Relaxed structures from a DFT study of interstitial Mg in YAl3N4 (Cm)

They can include metastable forms and reference structures, such as a clean host or a free molecule. Learned potentials proposed many of the starting structures, and made any amorphous part.

A periodic cell (Al27MgN36Y9, charge +1, net moment 1 μB), relaxed in HSE06:
73
Lattice="0 -9.8123 0 9.1326 0 5.0285 -8.6343 -4.9061 5.0669" pbc="T T T"
Y 0.117 -3.278 0.073
N -0.211 -8.185 1.227
N 0.097 -4.984 1.315
N 0.082 -1.589 1.334
Al 1.466 -8.184 1.999
Al 1.823 -5.007 2.032
Al 1.814 -1.563 2.037
Al -1.353 -11.41 2.496
Al -1.463 -8.184 2.545
Al -1.333 -4.98 2.468
N -1.044 -3.302 3.295
N -1.268 -9.798 3.501
N 4.864 -8.199 3.544
N -1.281 -6.562 3.508
N 4.864 -4.859 3.541
N 4.865 -1.723 3.531
N 1.192 -8.183 3.877
N 1.326 -4.971 3.906
N 1.324 -1.595 3.911
N -4.708 -9.826 3.961
N -4.702 -6.55 3.967
N 7.117 -6.528 3.985
N 7.119 -0.04 3.978
N -4.655 -13.109 4.059
Al 0.499 -3.286 4.335
Al -5.614 -11.451 4.404
Al -5.628 -4.939 4.41
Al 0.355 -9.815 4.455
Al -5.543 -8.19 4.462
Al 0.352 -6.558 4.454
Al 6.405 -4.784 4.667
Al 6.405 -1.788 4.66
Al 6.434 -8.192 4.78
Y -2.524 -3.284 4.761
Y 3.156 -8.194 4.928
Y 3.244 -4.925 5.01
Y 3.249 -1.645 5.006
Y -2.791 -9.931 5.084
Y -2.791 -6.487 5.111
N -6.157 -14.61 6.318
N -6.144 -11.582 6.314
N 3.346 -9.794 6.309
N 3.342 -6.591 6.312
N -2.513 -11.621 6.427
N -2.558 -8.207 6.391
N -2.508 -4.785 6.417
N 0.189 -3.288 6.398
N 3.393 -3.286 6.355
Mg -4.634 -13.099 6.525
N 0.109 -9.822 6.48
N -5.839 -8.191 6.535
N 0.106 -6.568 6.478
N 5.951 -8.189 6.624
N 6.009 -4.907 6.578
N 6.005 -1.66 6.566
Al -0.729 -11.499 6.987
Al -0.725 -4.891 6.992
Al -0.86 -8.199 7.142
Al 5 -9.826 7.157
Al 4.997 -6.557 7.16
Al 5.036 -3.281 7.161
Al 1.875 -9.806 7.434
Al 1.868 -6.586 7.436
Al 1.89 -3.29 7.404
Al -4 -8.201 7.53
Al -3.161 -11.406 8.064
Al -3.16 -4.986 8.057
N 1.957 -11.469 8.345
N 1.943 -4.923 8.349
N 1.979 -8.195 8.449
N -1.295 -8.195 9.08
Y 0.525 -11.451 10.018
Y 0.521 -4.936 10.035

A periodic cell (Al27MgN36Y9, charge +1, net moment 1 μB), relaxed in DD-RSH-CAM:
73
Lattice="0 -9.8123 0 9.1326 0 5.0285 -8.6343 -4.9061 5.0669" pbc="T T T"
N -0.369 -8.214 1.227
N -0.004 -4.879 1.337
N 0.028 -1.617 1.352
Al 1.273 -8.201 2.022
Al 1.721 -4.961 2.037
Al 1.754 -1.56 2.053
Al -1.385 -11.43 2.511
Al -1.405 -4.908 2.501
Al -1.558 -8.19 2.585
N 4.878 -8.159 3.466
N -1.312 -6.528 3.517
N 4.892 -4.881 3.491
N -1.215 -3.27 3.452
N 4.856 -1.668 3.524
N -1.36 -9.827 3.57
N 1.262 -11.402 3.919
N 1.153 -8.175 3.879
N 1.282 -4.945 3.902
N -4.697 -13.104 4.015
N -4.762 -9.832 3.953
N 7.12 -9.833 3.989
N -4.715 -6.513 3.978
N 7.128 -6.518 4.064
Al -5.659 -11.456 4.414
Al -5.656 -4.906 4.414
Al 0.433 -3.277 4.377
Al 0.314 -9.797 4.487
Al -5.556 -8.165 4.469
Al 0.334 -6.539 4.457
Al 6.402 -4.798 4.667
Al 6.384 -1.76 4.667
Al 6.468 -8.162 4.818
Y 3.17 -8.181 4.899
Y 3.246 -4.913 4.947
Y 3.21 -1.634 4.985
Y -2.624 -13.004 5.085
Y -8.603 -11.419 5.067
Y -8.551 -8.157 5.088
Y -2.805 -6.496 5.115
Y -2.879 -9.883 5.192
N -6.281 -14.579 6.315
N -6.431 -11.575 6.274
N 3.37 -9.779 6.275
N 3.335 -6.568 6.273
N 3.417 -3.284 6.31
N -2.077 -11.434 6.422
N -2.54 -8.167 6.404
N -2.37 -4.845 6.394
N 0.294 -3.31 6.393
N 0.251 -9.711 6.483
N -5.856 -8.173 6.544
N 0.147 -6.566 6.477
N 5.897 -8.174 6.65
N 5.988 -4.896 6.588
N 6 -1.648 6.59
Mg -4.949 -12.961 6.672
Al -0.395 -11.427 7.025
Al -0.618 -4.893 6.999
Al -0.824 -8.176 7.138
Al 4.985 -9.82 7.16
Al 4.966 -6.53 7.157
Al 5.035 -3.283 7.175
Al 1.945 -9.743 7.435
Al 1.891 -6.569 7.419
Al 1.947 -3.307 7.393
Al -3.976 -8.173 7.562
Al -3.015 -11.405 7.952
Al -3.111 -4.941 8.02
N 1.865 -11.451 8.301
N 1.929 -4.921 8.352
N 2.011 -8.154 8.452
N -1.329 -8.171 9.072
Y 0.504 -4.953 10.044

A periodic cell (Al27MgN36Y9, charge +1, net moment 1 μB), relaxed in DD-RSH-CAM:
73
Lattice="0 -9.8123 0 9.1326 0 5.0285 -8.6343 -4.9061 5.0669" pbc="T T T"
N -0.209 -8.183 1.226
N 0.095 -4.979 1.315
N 0.079 -1.597 1.333
Al 1.461 -8.186 2
Al 1.817 -5.006 2.032
Al 1.807 -1.563 2.039
Al -1.351 -11.413 2.496
Al -1.461 -8.183 2.538
Al -1.33 -4.976 2.468
N -1.055 -3.303 3.312
N -1.268 -9.796 3.498
N 4.869 -8.198 3.541
N -1.28 -6.562 3.506
N 4.87 -4.864 3.546
N 4.871 -1.716 3.537
N 1.194 -8.184 3.877
N 1.326 -4.97 3.905
N 1.323 -1.597 3.911
N -4.706 -9.829 3.96
N -4.701 -6.55 3.968
N 7.119 -6.531 3.993
N 7.122 -0.04 3.986
N -4.657 -13.11 4.064
Al 0.498 -3.286 4.333
Al -5.62 -11.451 4.403
Al 0.354 -9.815 4.447
Al 0.353 -6.559 4.448
Al -5.632 -4.939 4.407
Al -5.544 -8.191 4.454
Al 6.406 -4.786 4.666
Al 6.406 -1.789 4.661
Al 6.429 -8.193 4.779
Y -2.536 -3.282 4.782
Y 3.157 -8.189 4.926
Y 3.241 -4.928 5.005
Y 3.246 -1.647 5.003
Y -2.79 -9.931 5.084
Y -8.517 -8.19 5.13
Y -2.79 -6.488 5.113
N -6.172 -14.61 6.311
N -6.161 -11.584 6.309
N 3.345 -9.795 6.302
N 3.344 -6.589 6.309
N -2.505 -11.61 6.429
N -2.556 -8.206 6.391
N -2.502 -4.794 6.419
N 0.189 -3.288 6.405
N 3.392 -3.288 6.351
Mg -4.656 -13.098 6.533
N 0.111 -9.82 6.478
N -5.838 -8.19 6.533
N 0.106 -6.568 6.477
N 5.949 -8.189 6.622
N 6.009 -4.905 6.579
N 6.004 -1.663 6.566
Al -0.722 -11.496 6.985
Al -0.72 -4.892 6.991
Al -0.861 -8.2 7.144
Al 4.994 -9.827 7.154
Al 4.993 -6.557 7.16
Al 5.031 -3.282 7.162
Al 1.88 -9.807 7.431
Al 1.874 -6.583 7.431
Al 1.894 -3.29 7.405
Al -3.988 -8.2 7.539
Al -3.144 -11.406 8.067
Al -3.143 -4.984 8.061
N 1.957 -11.468 8.344
N 1.944 -4.924 8.35
N 1.984 -8.194 8.442
N -1.296 -8.195 9.084
Y 0.527 -11.441 10.016
Y 0.52 -4.941 10.036

A periodic cell (Al27MgN36Y9, charge +1, net moment 1 μB), relaxed in HSE06:
73
Lattice="0 -9.8123 0 9.1326 0 5.0285 -8.6343 -4.9061 5.0669" pbc="T T T"
N 0.163 -8.142 1.232
N 0.122 -4.934 1.231
N 0.212 -1.65 1.27
N 2.776 -3.265 1.544
N 2.791 -0.013 1.547
N 2.686 -6.538 1.606
Al 1.78 -8.187 2.119
Al 1.756 -4.895 2.115
Al 1.831 -1.648 2.135
Al -1.262 -8.104 2.396
Al -1.324 -4.935 2.378
Al -1.261 -1.674 2.353
Al 4.535 -9.792 2.5
Al 4.514 -3.276 2.487
Al 4.361 -6.556 2.579
N -1.349 -9.815 3.257
N -1.284 -3.287 3.313
N -1.202 -6.517 3.415
N 4.708 -1.636 3.433
N 4.608 -4.893 3.506
N 4.555 -8.193 3.562
N 1.156 -8.196 3.939
N -4.726 -13.104 4.01
N 1.226 -11.47 4.002
N -4.541 -6.536 4.027
N 1.208 -4.878 3.966
N -4.71 -9.788 4.084
Al 0.265 -9.822 4.403
Al 6.256 -4.901 4.45
Al 0.269 -3.272 4.405
Al 6.355 -1.642 4.368
Al 6.232 -8.164 4.481
Al 0.367 -6.529 4.462
Al -5.442 -8.07 4.69
Al -5.463 -5.029 4.691
Al -5.372 -11.431 4.842
Y -2.708 -3.318 5.001
Y 3.303 -11.361 5.064
Y -2.679 -9.782 5.055
Y -2.63 -6.522 5.078
Y 3.116 -4.859 5.103
Y 3.034 -8.251 5.185
N -0.348 -12.948 6.307
N -3.084 -11.486 6.28
N -0.503 -9.938 6.264
N 3.859 -9.797 6.405
N -2.713 -8.15 6.393
N 3.38 -6.532 6.39
N -2.68 -4.885 6.408
N 3.546 -3.203 6.376
N 6.218 -1.676 6.38
N 6.177 -8.071 6.473
N 0.07 -6.539 6.53
N 6.066 -4.929 6.465
Mg 0.987 -11.324 6.655
Al 5.538 -9.79 7.027
Al 5.3 -3.255 6.992
Al -1.436 -11.474 7.077
Al -0.984 -8.23 7.091
Al 5.099 -6.541 7.125
Al -0.951 -4.834 7.11
Al 1.935 -6.538 7.543
Al 2.906 -9.77 7.929
Al 2.799 -3.306 8.003
N 2.163 -11.427 8.518
N 2.176 -8.153 8.537
N 2.134 -4.94 8.574
N -1.565 -11.447 8.936
N -1.452 -14.672 8.975
N -1.43 -8.215 8.957
Y 0.454 -11.452 9.947
Y 0.535 -8.185 10.001
Y 0.494 -4.904 10.042

A periodic cell (Al27MgN36Y9, charge +1, net moment 1 μB), relaxed in DD-RSH-CAM:
73
Lattice="0 -9.8123 0 9.1326 0 5.0285 -8.6343 -4.9061 5.0669" pbc="T T T"
N 0.158 -8.143 1.231
N 0.126 -4.934 1.23
N 0.207 -1.648 1.263
N 2.774 -3.258 1.549
N 2.787 -0.012 1.545
N 2.682 -6.539 1.61
Al 1.772 -8.186 2.12
Al 1.753 -4.893 2.116
Al 1.823 -1.645 2.135
Al -1.264 -8.11 2.394
Al -1.318 -4.934 2.375
Al -1.259 -1.67 2.352
Al 4.532 -9.791 2.5
Al 4.516 -3.269 2.486
Al 4.361 -6.55 2.571
N -1.34 -9.815 3.265
N -1.286 -3.286 3.311
N -1.203 -6.518 3.409
N 4.702 -1.632 3.437
N 4.606 -4.889 3.506
N 4.56 -8.186 3.556
N 1.16 -8.197 3.942
N -4.725 -13.103 4.018
N 1.225 -11.47 4.003
N -4.536 -6.536 4.032
N 1.205 -4.879 3.966
N -4.715 -9.789 4.099
Al 0.266 -9.823 4.407
Al 6.254 -4.903 4.442
Al 0.264 -3.27 4.401
Al 6.347 -1.641 4.361
Al 6.233 -8.164 4.47
Al 0.363 -6.532 4.457
Al -5.438 -8.069 4.697
Al -5.461 -5.029 4.69
Al -5.376 -11.433 4.846
Y -2.704 -3.311 5.006
Y 3.3 -11.355 5.067
Y -2.678 -9.777 5.056
Y -2.623 -6.531 5.079
Y 3.115 -4.863 5.103
Y 3.042 -8.267 5.177
N -0.355 -12.946 6.306
N -3.082 -11.481 6.281
N -0.505 -9.935 6.268
N 3.854 -9.801 6.409
N -2.715 -8.149 6.392
N 3.382 -6.539 6.386
N -2.689 -4.888 6.406
N 3.558 -3.208 6.375
N 6.22 -1.677 6.378
N 6.174 -8.076 6.468
N 0.069 -6.538 6.53
N 6.07 -4.936 6.463
Mg 0.977 -11.322 6.662
Al 5.535 -9.793 7.008
Al 5.308 -3.261 6.982
Al -1.438 -11.47 7.074
Al -0.991 -8.229 7.094
Al 5.095 -6.543 7.125
Al -0.961 -4.835 7.105
Al 1.952 -6.54 7.552
Al 2.915 -9.773 7.94
Al 2.816 -3.304 8.004
N 2.168 -11.432 8.524
N 2.185 -8.154 8.547
N 2.142 -4.936 8.576
N -1.563 -11.448 8.933
N -1.45 -14.674 8.971
N -1.434 -8.213 8.958
Y 0.455 -11.449 9.951
Y 0.53 -8.192 10.002
Y 0.498 -4.899 10.04

A periodic cell (Al27MgN36Y9, charge +2), relaxed in HSE06:
73
Lattice="0 -9.8123 0 9.1326 0 5.0285 -8.6343 -4.9061 5.0669" pbc="T T T"
N -0.259 -8.192 1.226
N 0.086 -4.962 1.318
N 0.086 -1.614 1.319
Al 1.407 -8.19 2.01
Al 1.811 -4.994 2.035
Al 1.811 -1.575 2.035
Al -1.342 -4.958 2.456
Al -1.342 -1.617 2.456
Al -1.492 -8.194 2.555
N -1.105 -3.287 3.34
N -1.31 -9.85 3.524
N 4.865 -8.196 3.473
N -1.309 -6.537 3.523
N 4.859 -4.87 3.535
N 4.861 -1.709 3.535
N 1.159 -8.189 3.878
N 1.315 -4.964 3.907
N 1.316 -1.601 3.907
N -4.706 -9.843 3.954
N -4.706 -6.539 3.954
N 7.132 -6.532 3.954
N 7.134 -0.039 3.954
N -4.604 -13.097 4.116
Al 0.492 -3.284 4.333
Al -5.637 -11.451 4.402
Al -5.549 -8.191 4.449
Al -5.636 -4.931 4.4
Al 0.344 -9.828 4.462
Al 0.345 -6.552 4.462
Al 6.406 -4.788 4.657
Al 6.408 -1.785 4.658
Al 6.455 -8.193 4.762
Y 3.155 -8.192 4.888
Y -2.489 -3.291 4.933
Y 3.237 -4.919 5.008
Y 3.238 -1.654 5.008
Y -2.818 -9.857 5.116
Y -8.516 -8.195 5.104
Y -2.818 -6.534 5.115
N -6.199 -14.613 6.304
N -6.196 -11.58 6.307
N 3.35 -9.786 6.281
N 3.349 -6.6 6.281
N -2.453 -11.545 6.381
N -2.551 -8.196 6.418
N -2.453 -4.849 6.381
N 0.18 -3.286 6.389
N 3.417 -3.286 6.375
Mg -4.759 -13.099 6.537
N 0.129 -9.805 6.48
N -5.824 -8.191 6.529
N 0.129 -6.58 6.48
N 5.944 -8.191 6.608
N 6.018 -4.912 6.577
N 6.017 -1.658 6.577
Al -0.676 -11.467 7.015
Al -0.675 -4.919 7.016
Al 4.995 -9.825 7.141
Al -0.837 -8.193 7.149
Al 4.994 -6.557 7.141
Al 5.063 -3.285 7.182
Al 1.89 -9.799 7.419
Al 1.89 -6.591 7.419
Al 1.891 -3.289 7.393
Al -4.008 -8.195 7.55
Al -3.145 -11.401 8.029
Al -3.145 -4.989 8.028
N 1.94 -11.468 8.335
N 1.939 -4.922 8.335
N 1.996 -8.195 8.433
N -1.3 -8.193 9.076
Y 0.529 -11.438 10.029
Y 0.53 -4.947 10.032

A periodic cell (Al27MgN36Y9, charge +1, atomic moments summing to 0.5 μB), relaxed in HSE06:
73
Lattice="0 -9.8123 0 9.1326 0 5.0285 -8.6343 -4.9061 5.0669" pbc="T T T"
N -0.371 -8.216 1.225
N -0.001 -4.878 1.337
N 0.032 -1.615 1.353
Al 1.278 -8.203 2.023
Al 1.728 -4.958 2.037
Al 1.762 -1.563 2.055
Al -1.387 -11.426 2.513
Al -1.407 -4.91 2.499
Al -1.56 -8.19 2.592
N -1.214 -3.27 3.446
N 4.875 -8.157 3.466
N -1.314 -6.527 3.52
N 4.887 -4.884 3.484
N 4.845 -1.67 3.522
N -1.366 -9.826 3.575
N 1.261 -11.401 3.921
N 1.149 -8.176 3.883
N 1.283 -4.944 3.904
N -4.695 -13.104 4.014
N -4.765 -9.832 3.952
N 7.12 -9.834 3.983
N -4.714 -6.514 3.979
N 7.137 -6.517 4.058
Al -5.658 -11.457 4.416
Al -5.653 -4.907 4.418
Al 0.432 -3.278 4.382
Al 0.31 -9.799 4.495
Al -5.554 -8.165 4.477
Al 0.333 -6.536 4.464
Al 6.404 -4.8 4.665
Al 6.383 -1.759 4.666
Al 6.475 -8.161 4.816
Y 3.167 -8.181 4.893
Y 3.246 -4.915 4.946
Y 3.205 -1.633 4.988
Y -2.621 -12.998 5.076
Y -8.6 -11.417 5.067
Y -8.552 -8.157 5.089
Y -2.806 -6.495 5.115
Y -2.887 -9.886 5.196
N -6.268 -14.584 6.321
N -6.424 -11.571 6.276
N 3.372 -9.777 6.272
N 3.333 -6.57 6.272
N 3.421 -3.286 6.309
N -2.066 -11.434 6.415
N -2.544 -8.167 6.403
N -2.378 -4.838 6.388
N 0.294 -3.313 6.394
N 0.252 -9.707 6.487
N -5.851 -8.174 6.545
N 0.143 -6.566 6.479
N 5.897 -8.173 6.647
N 5.988 -4.899 6.585
N 6.001 -1.646 6.589
Mg -4.935 -12.959 6.668
Al -0.386 -11.427 7.038
Al -0.624 -4.892 7.004
Al -0.826 -8.177 7.139
Al 4.989 -9.82 7.159
Al 4.967 -6.53 7.155
Al 5.041 -3.283 7.175
Al 1.947 -9.74 7.437
Al 1.886 -6.572 7.419
Al 1.949 -3.311 7.393
Al -3.989 -8.174 7.557
Al -3.018 -11.406 7.941
Al -3.125 -4.942 8.016
N 1.86 -11.452 8.299
N 1.926 -4.924 8.355
N 2.009 -8.153 8.457
N -1.329 -8.171 9.069
Y 0.503 -4.954 10.041

A periodic cell (Al27MgN36Y9), relaxed in HSE06:
73
Lattice="0 -9.8123 0 9.1326 0 5.0285 -8.6343 -4.9061 5.0669" pbc="T T T"
N 0.163 -8.129 1.2
N 0.182 -4.979 1.198
N 0.171 -1.637 1.339
N 2.76 -6.527 1.599
N 2.753 -0.044 1.565
Al 1.812 -8.178 2.083
Al 1.811 -4.927 2.097
Al 1.839 -1.661 2.148
Al -1.258 -8.148 2.39
Al -1.254 -4.935 2.363
N -3.066 -11.413 2.547
Al -1.201 -1.626 2.574
N 4.807 -1.667 2.979
N -1.056 -3.353 3.342
N -1.038 -9.729 3.369
N 4.645 -8.254 3.444
N -1.178 -6.535 3.38
N 4.658 -4.923 3.411
N -4.836 -9.696 4.031
N 1.331 -8.164 3.95
N -4.511 -6.495 4.05
N 1.335 -4.932 3.957
Al 6.357 -1.807 4.039
N 1.404 -1.673 4.094
N -4.996 -13.132 4.299
Al 6.312 -4.933 4.333
Al 0.434 -9.786 4.449
Al 6.284 -8.255 4.388
Al 0.433 -6.543 4.431
Al 0.39 -3.346 4.459
Al -5.479 -8.007 4.654
Al -5.538 -5.037 4.729
Y -2.838 -3.267 4.65
Al -5.502 -11.417 4.803
Y -2.703 -9.892 4.792
Y 3.574 -1.538 4.759
Y 3.207 -8.141 5.096
Y -2.565 -6.561 5.102
Y 3.225 -4.802 5.085
N -2.868 -11.523 6.17
N -2.569 -8.355 6.243
N -2.58 -4.754 6.208
N -0.096 -10.003 6.299
N 3.461 -9.877 6.349
N -0.086 -3.197 6.343
N 3.455 -3.043 6.339
N 0.09 -6.567 6.434
N 3.403 -6.466 6.402
N 6.108 -4.868 6.391
Mg 1.378 -11.526 6.48
N 6.058 -8.188 6.494
Al 5.429 -2.957 6.464
N -5.866 -8.187 6.557
Al -1.195 -11.53 6.952
Al -0.831 -8.364 6.965
Al -0.89 -4.809 7.006
Al 5.172 -9.831 7.146
Al 5.114 -6.479 7.15
Al -4.048 -8.29 7.341
Al -4.028 -4.853 7.336
Al -4.117 -11.489 7.51
Al 1.881 -6.502 7.483
Al 2.701 -9.702 7.992
Al 2.843 -3.331 8.026
N 2.141 -11.408 8.515
N 2.097 -8.056 8.549
N 2.08 -4.963 8.551
N -1.298 -8.332 8.787
N -1.554 -11.52 8.851
N -1.422 -4.951 8.882
Y 0.422 -11.461 9.882
Y 0.471 -4.931 10.045
Y 0.506 -8.171 10.058

A periodic cell (Al27MgN36Y9, charge +1, atomic moments summing to 0.6 μB), relaxed in HSE06:
73
Lattice="0 -9.8123 0 9.1326 0 5.0285 -8.6343 -4.9061 5.0669" pbc="T T T"
Y 0.117 -3.278 0.073
N -0.21 -8.186 1.227
N 0.097 -4.984 1.314
N 0.082 -1.588 1.334
Al 1.468 -8.185 1.998
Al 1.823 -5.007 2.032
Al 1.814 -1.563 2.038
Al -1.352 -11.409 2.497
Al -1.463 -8.184 2.545
Al -1.332 -4.98 2.469
N -1.044 -3.301 3.295
N -1.268 -9.797 3.503
N 4.864 -8.199 3.544
N -1.281 -6.563 3.509
N 4.863 -4.859 3.542
N 4.863 -1.723 3.532
N 1.194 -8.184 3.878
N 1.327 -4.971 3.907
N 1.324 -1.595 3.913
N -4.708 -9.827 3.962
N -4.702 -6.55 3.967
N 7.117 -6.527 3.983
N 7.119 -0.041 3.976
N -4.653 -13.109 4.059
Al 0.499 -3.286 4.337
Al -5.615 -11.451 4.405
Al -5.627 -4.939 4.411
Al 0.355 -9.815 4.456
Al -5.543 -8.19 4.463
Al 0.353 -6.559 4.454
Al 6.405 -4.784 4.667
Al 6.405 -1.788 4.66
Al 6.436 -8.192 4.779
Y -2.525 -3.284 4.762
Y 3.156 -8.194 4.928
Y 3.244 -4.925 5.009
Y 3.248 -1.645 5.006
Y -2.792 -9.929 5.084
Y -2.791 -6.488 5.111
N -6.154 -14.613 6.32
N -6.143 -11.58 6.316
N 3.345 -9.793 6.308
N 3.342 -6.591 6.311
N -2.517 -11.621 6.424
N -2.558 -8.207 6.389
N -2.512 -4.783 6.414
N 0.189 -3.288 6.399
N 3.393 -3.287 6.353
Mg -4.634 -13.099 6.526
N 0.109 -9.821 6.482
N -5.838 -8.191 6.537
N 0.106 -6.568 6.479
N 5.952 -8.188 6.623
N 6.011 -4.908 6.579
N 6.006 -1.659 6.567
Al -0.732 -11.498 6.984
Al -0.728 -4.892 6.988
Al -0.86 -8.198 7.142
Al 4.999 -9.825 7.157
Al 4.997 -6.557 7.16
Al 5.036 -3.281 7.16
Al 1.874 -9.807 7.434
Al 1.869 -6.586 7.436
Al 1.891 -3.291 7.403
Al -4 -8.201 7.53
Al -3.163 -11.406 8.063
Al -3.161 -4.987 8.056
N 1.956 -11.47 8.345
N 1.943 -4.924 8.35
N 1.979 -8.196 8.45
N -1.293 -8.194 9.08
Y 0.524 -11.452 10.017
Y 0.521 -4.935 10.034

A periodic cell (Al27MgN36Y9, charge +2), relaxed in DD-RSH-CAM:
73
Lattice="0 -9.8123 0 9.1326 0 5.0285 -8.6343 -4.9061 5.0669" pbc="T T T"
N -0.257 -8.191 1.223
N 0.079 -4.957 1.313
N 0.079 -1.617 1.313
Al 1.404 -8.189 2.009
Al 1.802 -4.992 2.033
Al 1.802 -1.576 2.034
Al -1.489 -8.194 2.547
Al -1.341 -4.954 2.459
Al -1.34 -1.621 2.459
N -1.11 -3.287 3.354
N -1.303 -9.849 3.522
N 4.864 -8.196 3.473
N -1.302 -6.539 3.522
N 4.863 -4.872 3.539
N 4.865 -1.707 3.539
N 1.169 -8.189 3.878
N 1.317 -4.962 3.908
N 1.318 -1.603 3.907
N -4.7 -9.844 3.957
N -4.701 -6.538 3.957
N 7.132 -6.534 3.955
N 7.134 -0.038 3.954
N -4.607 -13.097 4.12
Al 0.49 -3.284 4.334
Al -5.639 -11.449 4.404
Al -5.548 -8.192 4.447
Al -5.639 -4.933 4.403
Al 0.348 -9.826 4.457
Al 0.348 -6.553 4.458
Al 6.405 -4.787 4.658
Al 6.407 -1.785 4.659
Al 6.45 -8.192 4.76
Y 3.16 -8.192 4.894
Y -2.5 -3.291 4.941
Y 3.238 -4.919 5.005
Y 3.239 -1.655 5.004
Y -2.81 -9.857 5.11
Y -8.518 -8.194 5.097
Y -2.81 -6.535 5.109
N -6.207 -14.613 6.305
N -6.204 -11.579 6.307
N 3.349 -9.79 6.279
N 3.348 -6.597 6.279
N -2.452 -11.54 6.38
N -2.552 -8.196 6.41
N -2.453 -4.853 6.38
N 0.183 -3.286 6.398
N 3.413 -3.286 6.368
Mg -4.777 -13.098 6.543
N 0.13 -9.806 6.48
N -5.825 -8.19 6.532
N 0.13 -6.58 6.481
N 5.944 -8.192 6.607
N 6.018 -4.911 6.579
N 6.018 -1.661 6.579
Al -0.676 -11.467 7.009
Al -0.675 -4.919 7.01
Al 4.991 -9.826 7.141
Al -0.841 -8.194 7.147
Al 4.991 -6.557 7.141
Al 5.057 -3.285 7.181
Al 1.892 -9.801 7.42
Al 1.892 -6.59 7.42
Al 1.896 -3.289 7.398
Al -4 -8.195 7.551
Al -3.139 -11.402 8.027
Al -3.139 -4.989 8.027
N 1.942 -11.468 8.342
N 1.942 -4.923 8.342
N 2 -8.195 8.434
N -1.3 -8.193 9.077
Y 0.526 -11.437 10.031
Y 0.526 -4.947 10.033

A periodic cell (Al27MgN36Y9, charge +1, atomic moments summing to 0.5 μB), relaxed in DD-RSH-CAM:
73
Lattice="0 -9.8123 0 9.1326 0 5.0285 -8.6343 -4.9061 5.0669" pbc="T T T"
N -0.367 -8.213 1.224
N -0.006 -4.877 1.332
N 0.028 -1.617 1.347
Al 1.277 -8.2 2.023
Al 1.721 -4.959 2.037
Al 1.755 -1.56 2.053
Al -1.384 -11.43 2.512
Al -1.405 -4.906 2.5
Al -1.556 -8.189 2.585
N 4.872 -8.161 3.474
N -1.31 -6.527 3.521
N 4.888 -4.882 3.493
N -1.215 -3.27 3.456
N 4.853 -1.67 3.526
N -1.356 -9.825 3.572
N 1.267 -11.402 3.921
N 1.161 -8.174 3.882
N 1.286 -4.943 3.904
N -4.692 -13.101 4.014
N -4.754 -9.833 3.957
N 7.123 -9.833 3.988
N -4.709 -6.513 3.981
N 7.132 -6.519 4.06
Al -5.66 -11.456 4.413
Al -5.653 -4.905 4.417
Al 0.433 -3.277 4.38
Al 0.318 -9.796 4.488
Al -5.554 -8.165 4.473
Al 0.337 -6.537 4.459
Al 6.402 -4.799 4.666
Al 6.385 -1.76 4.666
Al 6.469 -8.162 4.819
Y 3.172 -8.181 4.902
Y 3.245 -4.914 4.946
Y 3.21 -1.635 4.982
Y -2.628 -13.008 5.082
Y -8.603 -11.417 5.066
Y -8.552 -8.156 5.085
Y -2.803 -6.496 5.113
Y -2.873 -9.881 5.186
N -6.277 -14.581 6.318
N -6.428 -11.57 6.273
N 3.368 -9.782 6.273
N 3.333 -6.567 6.271
N 3.415 -3.285 6.304
N -2.089 -11.436 6.415
N -2.543 -8.168 6.398
N -2.376 -4.845 6.39
N 0.291 -3.31 6.396
N 0.246 -9.712 6.484
N -5.854 -8.173 6.546
N 0.147 -6.566 6.479
N 5.989 -4.896 6.589
N 6.002 -1.647 6.59
Mg -4.948 -12.96 6.676
N 5.899 -8.174 6.651
Al -0.405 -11.428 7.023
Al -0.623 -4.893 6.998
Al -0.828 -8.176 7.138
Al 4.984 -9.82 7.16
Al 4.965 -6.529 7.157
Al 5.034 -3.283 7.172
Al 1.941 -9.745 7.435
Al 1.89 -6.569 7.421
Al 1.946 -3.308 7.392
Al -3.98 -8.175 7.558
Al -3.022 -11.407 7.95
Al -3.116 -4.942 8.019
N 1.865 -11.452 8.305
N 1.929 -4.921 8.357
N 2.012 -8.156 8.456
N -1.326 -8.172 9.072
Y 0.503 -4.952 10.043

A periodic cell (Al27MgN36Y9), relaxed in DD-RSH-CAM:
73
Lattice="0 -9.8123 0 9.1326 0 5.0285 -8.6343 -4.9061 5.0669" pbc="T T T"
N 0.163 -8.134 1.2
N 0.181 -4.971 1.196
N 0.166 -1.637 1.336
N 2.758 -6.526 1.598
N 2.755 -0.044 1.565
Al 1.81 -8.179 2.084
Al 1.809 -4.924 2.095
Al 1.835 -1.658 2.147
Al -1.253 -8.149 2.392
Al -1.251 -4.933 2.365
N -3.065 -11.414 2.546
Al -1.205 -1.626 2.574
N 4.802 -1.666 2.997
N -1.063 -3.352 3.348
N -1.044 -9.731 3.374
N 4.65 -8.25 3.442
N -1.169 -6.535 3.38
N 4.662 -4.921 3.411
N -4.835 -9.699 4.032
N 1.336 -8.165 3.952
N -4.512 -6.495 4.05
N 1.339 -4.928 3.957
Al 6.355 -1.803 4.039
N 1.404 -1.67 4.096
N -4.995 -13.131 4.295
Al 6.314 -4.932 4.327
Al 0.427 -9.785 4.448
Al 6.288 -8.25 4.379
Al 0.437 -6.543 4.431
Al 0.386 -3.344 4.456
Al -5.478 -8.009 4.653
Al -5.535 -5.035 4.729
Y -2.839 -3.265 4.662
Al -5.508 -11.422 4.803
Y -2.709 -9.887 4.797
Y 3.567 -1.549 4.774
Y 3.213 -8.15 5.092
Y -2.564 -6.559 5.087
Y 3.229 -4.808 5.081
N -2.868 -11.518 6.171
N -2.577 -8.344 6.236
N -2.589 -4.763 6.206
N -0.105 -10.001 6.295
N 3.467 -9.879 6.35
N -0.097 -3.195 6.336
N 3.454 -3.054 6.34
N 0.095 -6.565 6.433
N 3.402 -6.473 6.392
N 6.111 -4.871 6.389
Mg 1.361 -11.529 6.488
N 6.062 -8.189 6.497
Al 5.432 -2.96 6.47
N -5.864 -8.183 6.558
Al -1.197 -11.527 6.95
Al -0.84 -8.363 6.962
Al -0.897 -4.807 7.001
Al 5.178 -9.833 7.147
Al 5.109 -6.481 7.146
Al -4.047 -8.282 7.344
Al -4.028 -4.858 7.343
Al -4.118 -11.485 7.505
Al 1.891 -6.506 7.486
Al 2.708 -9.706 7.992
Al 2.846 -3.333 8.026
N 2.138 -11.409 8.518
N 2.102 -8.062 8.553
N 2.086 -4.966 8.556
N -1.298 -8.327 8.784
N -1.542 -11.516 8.852
N -1.416 -4.947 8.878
Y 0.425 -11.461 9.892
Y 0.473 -4.933 10.042
Y 0.505 -8.168 10.053
